Relaxed surfaces of Th2CN4 (P-3m1)

Miller indices refer to the conventional cell with roughly a = 4.0 Å, c = 8.4 Å. A slab's termination, or an adsorbate's site, needn't be the most stable one. Unless it was free, the lattice is the bulk crystal's, which may come from another functional.

A (01-11) slab (4 C, 16 N and 8 Th atoms), relaxed in r2SCAN:
28
Lattice="3.9701 0 0 -1.9851 9.086 0 0 0 26.8996" pbc="T T F"
N 1.985 4.78 8
N 0 1.045 8.45
Th 0 5.809 8.655
C 1.985 8.932 8.719
Th 1.985 2.768 8.937
N 1.985 7.734 9.017
N 0 3.718 9.723
N 0 6.3 10.97
N 1.985 2.408 11.554
Th 1.985 7.317 11.753
C 1.985 1.216 11.854
Th 0 4.203 12.016
N 1.985 0.031 12.158
N 1.985 5.212 12.801
N 1.985 7.778 14.099
N 0 3.872 14.742
Th 0 8.786 14.883
C 0 2.687 15.046
Th 1.985 5.672 15.147
N 0 1.495 15.345
N 0 6.689 15.93
N 1.985 0.185 17.177
N 1.985 5.255 17.883
Th 0 1.135 17.963
C 1.985 4.057 18.181
Th 0 7.18 18.245
N 1.985 2.858 18.45
N 1.985 8.21 18.9
